Relaxed structures: amorphous SiO2/HfO2 with an oxide layer of 75% Gd and 25% Al

Each slab has the added oxide between SiO2 below and HfO2 above. Learned potentials melted, quenched and relaxed it. DFT then relaxed only its middle, for up to 12 steps.

A slab (Al2Gd6Hf24O108Si24), relaxed in r2SCAN:
164
Lattice="10.5 0 0 0 10.5 0 0 0 29" pbc="T T F"
O 3.771 7.743 5.199
O 9.585 5.311 5.303
O 9.465 2.635 5.426
O 9.933 0.17 5.477
O 1.26 6.575 5.476
O 5.697 9.625 5.48
O 1.648 9.165 5.577
O 7.476 1.032 5.84
Si 2.315 7.725 5.895
O 9.752 8.157 5.856
Si 10.224 6.617 6.041
O 6.062 6.858 5.97
Si 5.131 8.196 5.986
Si 9.016 1.282 6.194
O 4.958 1.707 6.176
Si 9.757 3.975 6.231
Si 0.182 9.459 6.193
Si 6.038 0.501 6.303
O 5.662 4.224 6.545
O 0.708 3.971 6.948
Si 4.71 3.021 7.114
O 3.136 3.356 7.142
Si 5.891 5.716 7.144
O 8.655 4.036 7.419
O 2.402 7.455 7.505
O 9.818 6.382 7.612
O 4.741 8.423 7.557
O 9.345 1.273 7.814
O 0.458 9.829 7.769
O 6.136 0.165 7.862
Si 1.774 3.389 8.013
O 4.539 5.926 8.036
O 7.151 5.95 8.133
Si 8.667 5.42 8.253
Si 3.788 7.325 8.312
O 1.317 1.88 8.444
Si 0.189 0.711 8.603
O 5.104 2.772 8.659
O 2.018 4.55 9.096
Si 6.411 0.057 9.459
O 7.711 9.649 9.676
O 2.736 10.198 9.677
O 9.044 5.318 9.827
O 3.236 6.96 9.86
O 10.409 0.316 10.12
O 6.804 1.518 10.148
Si 5.537 2.63 10.204
Si 2.317 5.6 10.264
O 9.534 7.933 10.259
O 5.17 10.022 10.376
O 0.937 6.44 10.533
Gd 1.221 8.935 10.571
Si 3.755 0.306 10.75
O 4.232 1.863 10.845
Si 9.83 6.392 10.775
O 6.046 3.933 10.891
Si 8.19 8.698 10.896
O 0.382 3.071 11.269
O 7.127 7.617 11.275
O 2.628 4.681 11.559
Gd 9.226 1.708 11.671
Gd 6.891 5.577 12.041
O 8.793 9.696 12.084
O 2.917 0.044 12.182
Si 1.455 3.687 12.272
O 9.336 6.181 12.251
O 0.644 8.524 12.615
O 0.343 0.538 12.918
O 8.666 3.646 12.913
O 2.189 2.457 13.083
O 5.128 6.092 13.111
Si 10.056 9.531 13.23
Si 1.964 0.852 13.283
O 0.863 4.748 13.362
O 8.388 1.288 13.969
Hf 9.515 5.402 14.139
O 7.617 6.047 14.185
Si 8.276 2.847 14.297
O 6.8 3.324 14.613
O 9.439 9.325 14.659
O 2.123 0.328 14.785
Gd 2.569 5.465 14.795
Hf 5.745 6.387 14.897
O 9.426 3.508 15.348
O 4.519 4.707 15.298
O 5.859 8.583 15.335
O 3.679 7.331 15.403
Gd 7.551 10.187 15.548
O 10.203 6.463 15.606
O 1.684 4.061 15.973
O 5.949 1.251 16.129
Hf 5.778 3.521 16.266
Si 4.503 8.403 16.273
Al 0.326 3.253 16.554
O 6.553 5.439 16.6
Hf 1.699 10.357 16.706
O 3.641 9.62 16.922
O 0.589 1.531 17.063
Al 9.919 7.414 17.052
O 0.461 8.908 17.143
O 5.098 7.641 17.589
O 8.25 7.925 17.62
O 7.782 0.099 17.677
O 4.532 2.749 17.747
O 7.314 2.943 17.677
Hf 6.163 1.298 18.109
O 0.287 3.71 18.285
Hf 6.797 6.491 18.334
O 0.395 6.751 18.42
O 1.856 10.469 18.766
O 8.414 5.456 18.989
Hf 0.555 1.657 19.182
O 5.78 4.956 19.209
O 2.697 5.131 19.249
Gd 4.272 8.915 19.282
Hf 7.948 9.371 19.337
Hf 4.128 3.771 19.425
Hf 0.65 8.8 19.376
O 5.996 10.301 19.41
O 9.821 10.459 19.427
Hf 7.689 3.739 19.465
Hf 0.819 5.164 19.486
O 6.281 7.796 19.849
O 2.333 2.495 19.905
O 5.956 2.516 19.93
O 9.339 2.569 19.958
O 2.366 7.945 19.961
O 9.378 8.028 20.01
O 0.685 3.876 21.54
O 4.191 3.875 21.534
O 7.689 3.876 21.537
O 0.69 9.127 21.55
O 4.192 9.128 21.55
O 7.693 9.13 21.551
O 0.689 1.349 21.737
O 4.19 1.348 21.736
O 7.69 1.349 21.744
O 0.691 6.601 21.738
O 4.191 6.601 21.733
O 7.69 6.603 21.738
Hf 2.44 2.465 22.02
Hf 5.939 2.464 22.022
Hf 9.439 2.467 22.026
Hf 2.441 7.718 22.031
Hf 5.94 7.719 22.03
Hf 9.441 7.719 22.032
Hf 0.689 5.13 23.124
Hf 4.19 5.128 23.119
Hf 7.688 5.128 23.122
Hf 0.69 10.383 23.133
Hf 4.189 10.382 23.134
Hf 7.69 10.381 23.137
O 2.441 3.837 23.489
O 5.938 3.834 23.491
O 9.436 3.836 23.497
O 2.44 9.089 23.504
O 5.941 9.086 23.506
O 9.443 9.088 23.507
O 2.439 1.032 23.555
O 5.936 1.03 23.558
O 9.441 1.031 23.558
O 2.441 6.277 23.552
O 5.937 6.275 23.551
O 9.439 6.276 23.552

A slab (Al2Gd6Hf24O108Si24), relaxed in r2SCAN:
164
Lattice="10.5 0 0 0 10.5 0 0 0 29" pbc="T T F"
O 0.125 0.099 5.155
O 0.422 7.996 5.212
O 2.744 9.601 5.362
O 8.546 9.056 5.458
O 8.246 1.367 5.579
Si 1.164 9.407 5.62
O 8.871 6.288 5.722
O 7.656 3.997 5.763
Si 9.131 0.048 5.861
Si 9.46 7.758 5.942
O 4.395 0.877 6.311
O 6.388 6.367 6.299
O 4.925 8.612 6.376
Si 7.702 5.45 6.498
Si 3.871 9.848 6.546
Si 7.792 2.586 6.569
O 3.899 6.18 7.019
O 3.931 3.467 7.123
Si 5.206 7.167 7.059
O 6.352 2.299 7.222
O 1.158 9.436 7.232
Si 4.771 2.083 7.355
O 9.299 10.493 7.491
O 9.624 7.905 7.578
O 8.867 2.793 7.78
Si 3.706 4.853 7.955
Si 10.282 9.322 8.038
O 7.91 5.144 8.103
O 3.472 9.816 8.134
O 5.641 7.363 8.624
O 2.251 5.004 8.653
O 4.45 1.598 8.868
Si 8.786 3.986 8.891
O 10.204 4.707 9.118
O 4.712 5.054 9.223
Si 4.316 0.036 9.299
O 5.853 9.996 9.335
O 0.1 9.494 9.592
Si 1.167 4.573 9.814
Si 5.46 6.332 9.915
O 8.265 3.457 10.298
O 8.142 8.988 10.307
O 1.307 3.082 10.379
Si 6.915 10.031 10.533
O 7.527 1.01 10.677
O 3.539 10.269 10.654
O 6.442 5.447 10.915
Si 9.653 9.21 10.857
O 4.948 7.4 11.044
O 1.177 5.69 11.069
Si 7.733 2.421 11.384
O 10.263 7.926 11.638
O 6.179 9.644 11.911
O 6.328 2.94 11.999
O 9.779 10.344 11.977
Gd 0.889 1.868 12.082
Si 5.924 4.547 12.196
Si 0.412 6.519 12.223
Si 3.381 10.231 12.274
O 4.293 4.603 12.357
Si 5.408 8.257 12.36
O 1.775 10.24 12.498
O 8.876 2.331 12.57
O 3.977 1.066 12.875
O 9.655 5.795 12.924
O 3.984 8.842 12.902
O 1.899 3.369 13.215
O 1.37 7.299 13.36
O 6.398 7.573 13.41
O 6.771 4.947 13.495
Si 3.269 4.1 13.555
Hf 0.281 9.302 13.57
Hf 8.048 6.454 13.926
Si 8.904 1.678 14.11
O 10.376 0.972 14.233
O 9.102 8.351 14.298
O 7.69 0.647 14.4
Gd 5.484 1.387 14.393
O 4.212 3.191 14.526
O 3.005 5.338 14.617
Al 2.436 7.005 14.81
O 8.869 2.831 15.205
O 1.233 9.484 15.259
O 3.954 7.648 15.429
O 4.719 10.274 15.556
O 8.198 5.724 15.7
Gd 8.215 9.515 15.981
O 1.262 7.111 16.138
Si 4.711 8.825 16.202
Al 8.783 4.197 16.255
Gd 4.431 4.314 16.337
O 5.905 2.539 16.444
Gd 0.805 1.95 16.54
O 0.031 4.187 16.625
O 6.296 8.559 16.682
O 9.972 0.175 17.019
Hf 0.857 9.094 17.152
O 2.808 3.046 17.263
Hf 0.922 5.721 17.515
O 9.452 8.239 17.499
O 2.047 0.254 17.604
O 3.011 5.628 17.705
O 4.006 8.817 17.745
O 8.097 3.614 17.805
O 7.601 0.37 17.971
Hf 6.577 2.164 18.191
O 10.357 2.158 18.675
O 9.731 5.871 18.726
O 1.329 7.46 18.701
O 5.176 0.709 18.801
O 5.235 3.822 18.802
Gd 6.244 9.161 18.827
Hf 3.38 7.274 19.045
Hf 3.277 0.277 19.107
Hf 9.35 0.515 19.098
Hf 2.86 3.781 19.098
O 5.433 6.902 19.1
O 1.024 4.345 19.2
Hf 9.424 3.892 19.37
Hf 9.788 7.785 19.433
O 0.229 9.589 19.352
O 2.83 2.006 19.994
O 8.111 2.145 19.966
O 3.122 9.035 20.047
O 8.183 8.995 19.961
Hf 5.71 5.222 20.076
O 7.69 5.298 20.08
O 3.427 5.521 20.116
O 4.271 0.312 21.638
O 9.523 0.313 21.649
O 4.271 3.819 21.643
O 4.271 7.312 21.64
O 9.524 7.31 21.649
O 9.522 3.816 21.651
O 1.744 0.312 21.836
O 6.996 0.313 21.839
O 1.742 3.816 21.83
O 6.997 3.814 21.84
O 1.741 7.309 21.836
O 6.995 7.314 21.842
Hf 2.86 2.065 22.117
Hf 8.113 2.063 22.13
Hf 2.862 5.563 22.122
Hf 8.113 5.565 22.134
Hf 2.859 9.061 22.119
Hf 8.111 9.064 22.132
Hf 0.279 0.311 23.23
Hf 5.521 0.312 23.224
Hf 0.279 3.812 23.231
Hf 5.525 3.813 23.227
Hf 0.277 7.31 23.234
Hf 5.521 7.313 23.228
O 1.426 2.065 23.647
O 4.229 2.064 23.592
O 9.483 2.063 23.604
O 4.227 5.572 23.601
O 9.481 5.569 23.61
O 4.228 9.065 23.593
O 9.484 9.065 23.603
O 6.67 2.063 23.651
O 1.425 5.558 23.654
O 6.669 5.562 23.655
O 1.427 9.06 23.653
O 6.67 9.064 23.655

A slab (Al2Gd6Hf24O108Si24), relaxed in r2SCAN:
164
Lattice="10.5 0 0 0 10.5 0 0 0 29" pbc="T T F"
O 7.008 1.477 5.274
O 7.602 4.289 5.307
O 7.91 9.407 5.36
O 3.692 1.853 5.475
O 8.846 6.849 5.533
O 3.615 4.779 5.575
O 2.352 7.379 5.65
O 5.194 10.15 5.678
O 0.074 8.82 5.883
Si 6.789 10.482 5.919
Si 7.038 2.917 6.044
O 2.514 9.981 5.976
Si 9.007 8.393 6.085
Si 3.836 0.393 6.229
Si 3.943 3.288 6.229
Si 7.943 5.652 6.18
Si 2.973 6.073 6.397
Si 1.629 8.667 6.371
O 6.534 6.389 6.492
O 5.534 3.272 6.585
O 1.665 5.462 7.149
O 8.116 2.613 7.21
O 4.109 6.675 7.404
O 2.869 3.189 7.459
O 8.678 5.124 7.544
O 6.96 10.434 7.54
O 8.649 8.45 7.684
O 3.984 0.674 7.834
O 0.127 3.354 7.763
Si 5.672 6.67 7.823
Si 1.584 4.051 7.927
O 1.655 8.47 7.997
Si 9.042 3.619 8.058
O 6.181 8.06 8.519
Si 7.398 9.168 8.46
O 5.913 5.393 8.791
Si 3.889 0.432 9.4
O 1.624 4.279 9.547
Si 1.49 9.096 9.504
O 8.75 3.432 9.626
O 2.272 0.11 9.685
O 4.603 1.789 9.944
O 7.841 9.558 9.943
O 10.466 9.572 9.853
O 3.744 5.476 10.217
O 4.671 9.736 10.189
Si 5.313 5.259 10.29
O 2.035 8.047 10.541
Si 2.487 4.655 10.87
Si 9.195 9.475 10.854
O 5.569 3.82 11.031
Si 9.299 3.725 11.129
O 9.586 5.344 11.177
Si 4.519 2.456 11.425
O 6.103 6.156 11.401
O 0.041 2.839 11.533
O 3.028 3.166 11.473
O 9.112 7.963 11.548
Si 4.655 9.905 11.838
O 9.136 0.232 11.865
Gd 1.406 1.242 11.898
O 3.72 0.742 12.057
O 1.965 5.494 12.096
O 8.015 3.437 12.156
Si 9.307 6.503 12.255
Al 6.798 4.758 12.437
O 6.196 10.063 12.392
Gd 2.138 7.63 12.617
O 4.252 8.504 12.576
O 1.077 9.676 12.637
O 5.466 2.266 12.79
O 7.945 6.086 13.034
Gd 6.47 7.869 13.043
Gd 7.562 1.209 13.08
O 10.464 6.592 13.424
O 5.735 4.617 13.824
O 8.758 9.101 14.018
O 0.538 1.444 14.127
Si 5.078 3.175 14.206
O 3.496 3.069 14.337
Hf 0.119 9.824 14.342
O 10.292 4.189 14.598
O 8.706 2.009 14.941
Si 10.334 5.838 14.926
Si 10.207 2.592 14.992
O 1.522 8.524 14.956
O 6.04 2.329 15.193
O 6.423 7.568 15.236
O 1.289 5.944 15.724
O 9.217 6.654 15.72
Hf 8.09 8.547 15.845
O 7.198 10.353 15.943
Gd 2.404 3.753 16.051
O 9.952 9.618 16.303
Al 1.75 7.568 16.407
Hf 7.347 1.721 16.527
O 0.402 2.558 16.48
O 4.563 4.298 16.457
Gd 5.379 6.283 16.806
O 3.412 7.379 16.997
O 8.392 3.379 17.459
O 3.26 1.921 17.608
O 8.236 8.322 17.875
O 8.714 0.854 17.999
O 1.205 8.198 18.035
O 2.732 4.481 18.135
O 6.174 1.92 18.259
Hf 4.631 3.334 18.261
Hf 10.051 9.483 18.251
Hf 10.069 2.461 18.352
O 6.17 4.778 18.536
O 0.693 0.567 18.62
O 10.187 4.629 18.807
O 5.341 7.493 18.764
Hf 3.329 7.966 18.969
Hf 8.039 4.551 19.194
Hf 2.506 1.199 19.324
Hf 7.112 8.121 19.53
Hf 7.355 0.844 19.558
O 1.157 2.766 19.63
Hf 1.531 4.73 19.6
O 6.174 9.858 19.635
O 3.268 9.831 19.767
O 8.311 6.393 19.921
O 3.777 2.729 20.004
O 8.593 2.703 19.968
O 2.96 6.33 19.959
O 8.764 9.726 19.969
O 7.406 1.044 21.596
O 2.156 1.062 21.596
O 7.406 4.545 21.59
O 2.157 4.556 21.589
O 7.406 8.048 21.594
O 2.156 8.064 21.593
O 4.686 1.053 21.789
O 9.935 1.055 21.791
O 4.685 4.553 21.785
O 9.935 4.552 21.791
O 4.685 8.056 21.787
O 9.933 8.057 21.793
Hf 3.57 2.803 22.075
Hf 8.821 2.802 22.077
Hf 3.573 6.304 22.071
Hf 8.823 6.302 22.076
Hf 3.569 9.805 22.078
Hf 8.819 9.805 22.08
Hf 6.155 1.048 23.18
Hf 0.906 1.058 23.183
Hf 6.158 4.548 23.175
Hf 0.911 4.555 23.178
Hf 6.157 8.048 23.178
Hf 0.908 8.058 23.18
O 7.45 2.796 23.548
O 2.207 6.308 23.544
O 7.455 6.292 23.548
O 2.204 2.811 23.551
O 5.009 2.801 23.602
O 10.261 2.807 23.608
O 5.013 6.301 23.599
O 10.266 6.307 23.602
O 2.201 9.809 23.553
O 5.008 9.801 23.606
O 7.45 9.793 23.554
O 10.259 9.81 23.609

A slab (Al2Gd6Hf24O108Si24), relaxed in r2SCAN:
164
Lattice="10.5 0 0 0 10.5 0 0 0 29" pbc="T T F"
O 0.666 5.363 5.114
O 9.705 2.914 5.195
O 2.442 7.147 5.483
O 10.183 0.298 5.622
O 4.953 0.424 5.554
O 7.594 1.298 5.633
O 0.193 8.203 5.72
O 2.316 9.972 5.72
Si 10.303 4.247 5.929
Si 0.956 6.766 5.937
Si 9.18 1.547 5.972
O 4.221 5.457 5.962
O 5.508 2.968 6.089
Si 6.073 1.426 6.236
O 6.653 5.391 6.227
O 4.506 8.368 6.182
Si 0.749 9.684 6.186
Si 3.874 9.891 6.257
O 9.153 5.271 6.388
Si 3.725 6.947 6.419
Si 5.353 4.503 6.606
Si 7.882 5.614 7.232
O 0.578 3.699 7.25
O 0.909 6.389 7.536
O 9.308 1.839 7.571
O 6.154 0.969 7.802
O 0.769 9.697 7.819
O 3.804 10.355 7.821
O 7.91 7.113 7.883
O 3.369 6.848 8.015
O 5.13 4.514 8.227
Si 10.492 2.656 8.346
O 7.689 4.542 8.454
O 1.204 1.643 8.724
Si 2.011 6.292 8.722
Si 4.909 0.551 8.771
Si 0.782 0.107 9.147
Si 6.313 4.743 9.344
O 2.203 4.904 9.533
Si 7.79 7.337 9.491
O 4.526 1.866 9.593
O 7.365 8.867 9.552
O 9.761 0.177 9.73
O 9.899 3.349 9.686
O 1.613 7.39 9.8
O 5.194 10.004 9.94
O 6.538 6.292 9.978
O 1.692 9.957 10.296
O 9.077 7.243 10.464
O 5.937 3.81 10.59
Si 6.589 9.717 10.655
O 7.423 0.597 10.991
Si 4.837 2.634 10.97
Si 1.884 8.473 10.97
Si 2.329 4.5 11.111
Si 9.071 0.445 11.165
O 3.36 3.241 11.277
Si 9.934 3.358 11.335
O 3.31 8.381 11.621
O 0.911 3.973 11.689
O 9.709 1.789 11.783
Si 9.579 7.972 11.885
O 0.68 8.069 12.003
O 6.272 8.959 12.031
O 9.104 9.539 11.987
O 8.827 4.249 12.093
O 3.088 5.501 12.129
Gd 4.846 7.049 12.118
O 5.255 2.013 12.409
O 8.921 7.081 13.041
O 6.082 5.324 13.429
Gd 6.093 0.14 13.537
Hf 8.125 5.4 13.633
Gd 3.745 3.65 13.686
O 2.275 1.963 13.771
O 4.921 7.771 14.143
O 8.051 0.954 14.224
O 4.06 0.019 14.341
O 0.145 10.382 14.502
Si 2.942 1.102 14.933
Si 9.153 0.034 15.003
Al 5.462 6.246 15.02
O 9.046 4.444 15.157
O 3.992 5.234 15.203
O 7.333 6.346 15.329
O 8.708 8.981 15.333
O 3.668 2.399 15.681
Hf 4.212 8.894 15.752
O 6.148 9.84 15.928
Gd 8.054 2.602 16.008
O 2.624 7.816 16.021
Gd 0.69 8.81 15.965
O 2.476 0.08 16.157
O 0.266 6.651 16.224
Hf 7.316 8.05 16.426
O 9.139 0.771 16.521
O 5.394 7.341 16.532
O 6.069 2.045 16.602
Gd 2.467 5.796 16.888
Hf 9.458 5.442 17.021
Al 4.513 2.693 17.174
O 8.207 3.926 17.724
Hf 6.007 0.3 17.849
O 4.216 4.285 17.775
O 0.599 4.581 17.824
O 4.306 9.402 17.813
O 8.331 6.947 17.936
O 0.607 9.9 17.942
O 7.612 9.359 17.994
Hf 2.483 0.244 18.32
O 4.316 1.356 18.297
Hf 9.349 0.224 18.58
O 1.763 1.985 18.588
O 7.43 1.331 18.797
O 3.357 6.712 18.796
O 9.767 1.944 19.43
Hf 0.823 3.419 19.526
Hf 4.438 5.119 19.535
Hf 7.953 3.157 19.584
Hf 7.58 8.07 19.632
Hf 4.299 8.307 19.568
O 5.841 6.883 19.654
O 6.036 9.471 19.933
O 6.174 4.155 19.999
O 9.195 9.374 20.008
O 2.782 9.634 19.97
O 2.587 4.378 20.064
O 9.518 4.366 20.086
O 0.805 2.999 21.694
O 4.308 2.997 21.689
O 7.807 3.001 21.688
O 0.814 8.25 21.676
O 4.308 8.248 21.686
O 7.807 8.251 21.679
O 0.811 0.28 21.872
O 4.312 0.276 21.885
O 7.809 0.278 21.88
O 0.813 5.525 21.878
O 4.311 5.524 21.879
O 7.811 5.528 21.877
Hf 2.562 4.409 22.172
Hf 6.061 4.411 22.168
Hf 9.56 4.413 22.173
Hf 2.56 9.662 22.164
Hf 6.061 9.662 22.17
Hf 9.561 9.665 22.158
Hf 0.81 1.744 23.274
Hf 4.311 1.748 23.274
Hf 7.811 1.749 23.272
Hf 0.814 7.002 23.262
Hf 4.312 6.995 23.269
Hf 7.812 7 23.265
O 2.56 3.041 23.648
O 6.058 3.042 23.643
O 2.555 8.293 23.639
O 6.064 8.291 23.642
O 9.562 8.296 23.629
O 2.557 0.599 23.693
O 6.063 0.599 23.701
O 9.563 0.601 23.69
O 9.554 3.045 23.65
O 6.062 5.849 23.693
O 2.563 5.851 23.694
O 9.563 5.856 23.692

A slab (Al2Gd6Hf24O108Si24), relaxed in r2SCAN:
164
Lattice="10.5 0 0 0 10.5 0 0 0 29" pbc="T T F"
O 9.567 7.525 5.143
O 6.724 8.22 5.122
O 1.742 6.793 5.599
O 4.538 7.1 5.643
Si 8.147 7.855 5.911
Si 0.199 6.823 6.121
Si 5.357 8.448 6.06
O 7.968 3.675 6.292
O 10.166 5.298 6.371
Si 3.17 6.574 6.371
O 4.016 9.436 6.402
O 6.979 1.038 6.584
O 5.403 3.307 6.572
O 3.407 5.007 6.623
O 8.493 9.266 6.693
O 7.877 6.436 6.756
Si 6.842 2.643 6.92
Si 8.683 5.002 6.977
O 6.141 8.973 7.417
Si 7.304 10.127 7.405
Si 4.506 4.257 7.538
O 0.11 7.643 7.523
O 3.148 7.397 7.776
Si 3.329 9.028 7.85
O 1.824 9.548 8.1
O 6.963 2.756 8.529
O 3.683 3.305 8.549
O 5.345 5.358 8.452
O 8.854 4.557 8.55
Si 0.592 8.653 8.687
O 7.638 0.006 8.931
O 9.391 1.949 9.177
O 4.172 9.455 9.166
O 10.077 9.801 9.17
Si 8.342 3.2 9.313
Si 9.037 0.422 9.649
Si 5.325 5.64 10.034
Si 3.305 3.709 10.088
O 0.875 7.866 10.086
O 2.238 4.955 10.243
O 4.456 6.984 10.194
Si 4.826 8.56 10.355
O 6.816 5.898 10.545
O 6.448 8.553 10.504
O 8.856 7.487 10.623
O 4.663 4.337 10.761
O 8.188 3.228 10.939
O 2.71 2.495 10.997
Si 7.341 7.331 11.118
O 8.901 0.672 11.277
Si 10.32 7.566 11.322
Si 1.869 5.624 11.692
O 4.139 9.055 11.711
O 0.124 2.7 11.816
O 0.3 6.045 11.796
Si 9.048 2.194 11.903
O 2.767 6.814 12.235
Si 1.702 2.714 12.263
O 10.252 8.516 12.583
O 1.88 4.324 12.731
O 7.143 7.267 12.72
Si 3.54 8.114 12.884
O 8.403 5.101 13.306
O 8.708 2.383 13.474
O 1.9 1.91 13.599
O 2.51 9.097 13.653
Si 7.159 5.969 13.77
Gd 10.211 4.324 13.95
O 4.603 7.637 13.947
O 5.766 5.234 14.166
Gd 9.471 8.8 14.573
Gd 5.133 3.189 15.079
O 7.571 6.826 15.149
O 8.857 0.158 15.205
O 1.631 7.148 15.154
Si 2.143 8.694 15.172
O 3.994 0.793 15.495
Hf 8.358 1.97 15.536
O 0.931 9.719 15.555
O 6.397 1.301 15.748
Gd 1.863 1.476 15.722
O 10.034 5.54 15.725
O 10.277 2.859 15.843
O 7.155 3.694 15.85
Gd 5.245 7.152 15.867
O 3.2 3.565 16.013
O 6.134 9.23 16.137
Si 5.316 0.158 16.178
O 3.362 8.745 16.264
Al 8.61 6.355 16.518
Al 0.786 6.562 16.542
O 9.814 7.756 16.66
O 8.562 2.26 17.664
O 1.281 5.226 17.732
O 7.536 7.196 17.704
O 1.56 2.567 17.829
O 4.904 2.641 17.849
Hf 10.249 3.575 17.85
O 4.829 5.323 17.757
O 5.01 0.012 17.864
O 8.749 5.093 17.89
O 1.513 7.749 17.896
Hf 3.285 3.812 18.021
Gd 6.774 3.803 18.042
O 1.536 10.386 18.02
O 4.92 7.932 18.116
O 8.5 9.988 18.088
Hf 10.36 9.127 18.165
Hf 3.173 8.983 18.337
Hf 6.686 8.981 18.334
Hf 8.479 1.102 19.442
O 10.043 7.609 19.448
Hf 1.511 1.277 19.518
Hf 4.99 1.323 19.495
O 10.207 2.337 19.507
Hf 1.393 6.351 19.515
Hf 8.36 6.395 19.527
Hf 4.941 6.45 19.509
O 6.802 2.256 19.646
O 3.23 2.382 19.672
O 3.135 5.062 19.815
O 3.132 7.567 19.782
O 6.683 5.123 19.903
O 6.71 7.663 19.916
O 3.29 10.336 19.912
O 6.663 10.309 19.914
O 10.274 10.324 19.921
O 10.257 5.084 19.958
O 1.456 0.961 21.589
O 4.967 0.962 21.586
O 8.461 0.968 21.586
O 1.464 6.21 21.581
O 4.959 6.213 21.583
O 8.46 6.215 21.581
O 1.462 3.681 21.777
O 4.96 3.683 21.773
O 8.46 3.688 21.781
O 1.459 8.933 21.778
O 4.96 8.935 21.783
O 8.459 8.938 21.777
Hf 3.211 4.799 22.064
Hf 6.71 4.801 22.064
Hf 10.212 4.799 22.064
Hf 3.209 10.047 22.069
Hf 6.71 10.053 22.071
Hf 10.209 10.053 22.07
Hf 1.46 2.214 23.172
Hf 4.961 2.216 23.168
Hf 8.46 2.215 23.172
Hf 1.459 7.461 23.167
Hf 4.959 7.462 23.17
Hf 8.459 7.465 23.166
O 3.212 0.918 23.538
O 6.714 0.92 23.546
O 10.207 0.919 23.547
O 3.21 6.166 23.539
O 6.709 6.169 23.538
O 10.212 6.169 23.535
O 3.211 3.36 23.594
O 6.708 3.363 23.593
O 10.211 3.362 23.595
O 3.207 8.609 23.597
O 6.71 8.611 23.596
O 10.208 8.61 23.594

A slab (Al2Gd6Hf24O108Si24), relaxed in r2SCAN:
164
Lattice="10.5 0 0 0 10.5 0 0 0 29" pbc="T T F"
O 8.241 4.316 5.239
O 5.349 4.508 5.372
O 0.232 5.026 5.358
O 10.277 2.437 5.761
O 2.716 5.594 5.772
O 0.695 7.567 5.829
Si 9.689 3.949 5.944
O 0.072 10.287 6.007
Si 6.854 4.629 6.054
O 8.18 1.117 6.201
Si 1.188 6.043 6.176
O 2.595 9.152 6.188
Si 3.985 4.705 6.297
O 5.634 1.477 6.421
O 3.477 3.138 6.536
Si 0.996 9.025 6.495
Si 9.772 1.103 6.559
O 6.851 6.189 6.564
O 5.046 8.304 7
Si 7.044 1.832 7.116
Si 4.295 1.884 7.233
O 6.988 3.467 7.205
Si 3.743 9.258 7.337
O 4.532 5.652 7.548
Si 5.669 6.847 7.503
O 3.729 0.395 7.55
O 9.613 4.097 7.572
O 0.929 5.877 7.787
O 0.747 9.041 8.106
O 9.845 1.242 8.21
O 7.288 1.22 8.612
O 4.702 2.615 8.617
Si 10.188 5.199 8.61
O 8.687 8.959 8.596
O 3.22 8.6 8.73
Si 9.992 9.971 8.798
O 8.946 6.193 8.895
O 6.398 7.083 8.928
Si 8.046 7.522 9.265
O 0.404 4.549 9.902
Si 3.844 2.789 9.977
O 3.095 4.185 9.99
Si 6.991 1.116 10.179
O 2.067 6.59 10.428
O 0.059 10.02 10.356
O 5.955 10.429 10.529
Si 1.8 5.051 10.596
Gd 2.278 8.657 10.6
O 8.437 0.827 10.773
O 8.093 7.745 10.817
O 6.337 2.468 10.881
O 3.358 1.714 10.982
Si 9.703 0.313 11.62
O 7.157 4.746 11.729
O 4.024 9.235 11.88
Si 5.408 10.005 12.009
Gd 6.747 6.766 12.145
O 0.115 1.466 12.198
Si 6.991 3.256 12.187
O 1.684 4.672 12.165
O 6.549 9.064 12.727
O 9.184 9.684 12.657
O 5.425 0.826 12.96
Gd 2.143 1.309 13.027
O 8.075 2.444 12.978
O 1.486 7.253 13.143
Si 1.234 5.632 13.414
O 1.432 9.777 13.382
O 5.745 3.388 13.506
Si 8.01 9.048 13.57
O 10.177 5.426 13.741
O 5.295 6.117 13.821
O 8.107 7.438 13.823
Si 5.361 1.827 14.216
Si 1.185 8.454 14.233
Gd 9.673 3.138 14.381
O 1.264 2.614 14.47
Si 5.985 4.824 14.512
O 2.352 5.318 14.547
O 3.822 1.936 14.582
O 7.573 4.889 14.717
O 7.832 9.815 14.92
O 10.339 8.098 15.157
O 6.332 1.586 15.454
Hf 8.981 6.293 15.502
Gd 3.678 6.753 15.537
O 2.207 8.385 15.539
Gd 2.771 3.49 15.779
O 5.054 4.659 15.841
Al 7.848 0.691 15.916
O 9.352 1.587 16.007
O 10.017 4.726 16.066
O 7.482 6.201 17.098
Hf 0.631 8.647 17.135
O 2.329 5.823 17.18
O 1.651 10.436 17.338
O 7.175 0.198 17.445
O 1.455 3.079 17.495
O 9.954 6.867 17.484
O 4.083 2.829 17.574
O 4.745 6.957 17.567
O 9.693 9.963 17.617
O 6.676 3.182 17.689
Hf 0.124 1.388 17.81
Hf 5.855 5.014 17.842
O 4.565 10.024 17.785
Hf 0.331 4.843 17.926
Hf 5.585 1.418 18.013
O 9.607 3.189 18.076
Al 5.321 8.49 18.323
O 1.869 8.237 18.677
O 6.96 8.377 18.885
Hf 3.017 6.485 19.029
Hf 8.38 6.74 19.01
Hf 2.865 10.157 19.029
Hf 2.816 3.028 19.141
Hf 8.233 10.078 19.113
Hf 8.025 3.139 19.217
O 1.677 1.358 19.352
O 1.796 4.855 19.43
O 4.392 4.927 19.378
O 7.099 5.045 19.379
O 9.467 1.24 19.523
O 6.9 1.414 19.541
O 9.609 5.152 19.549
O 4.206 1.344 19.587
O 4.179 8.344 19.649
O 9.404 8.401 19.64
O 3.095 3.144 21.222
O 8.344 3.137 21.223
O 3.093 6.639 21.222
O 8.343 6.641 21.222
O 3.092 10.138 21.221
O 8.343 10.14 21.223
O 0.374 3.139 21.418
O 5.622 3.139 21.42
O 0.372 6.635 21.419
O 5.622 6.641 21.417
O 0.37 10.137 21.419
O 5.623 10.14 21.419
Hf 4.511 1.389 21.703
Hf 9.759 1.389 21.705
Hf 4.508 4.89 21.705
Hf 9.759 4.886 21.705
Hf 4.508 8.39 21.704
Hf 9.758 8.386 21.704
Hf 1.846 3.138 22.808
Hf 7.096 3.139 22.809
Hf 1.846 6.636 22.808
Hf 7.095 6.639 22.807
Hf 1.845 10.137 22.806
Hf 7.097 10.139 22.81
O 0.701 1.389 23.231
O 3.143 1.39 23.174
O 5.95 1.388 23.234
O 8.393 1.392 23.18
O 0.699 4.887 23.235
O 3.142 4.892 23.181
O 5.949 4.89 23.232
O 8.39 4.89 23.177
O 0.702 8.387 23.229
O 3.143 8.389 23.179
O 5.951 8.391 23.231
O 8.394 8.389 23.181
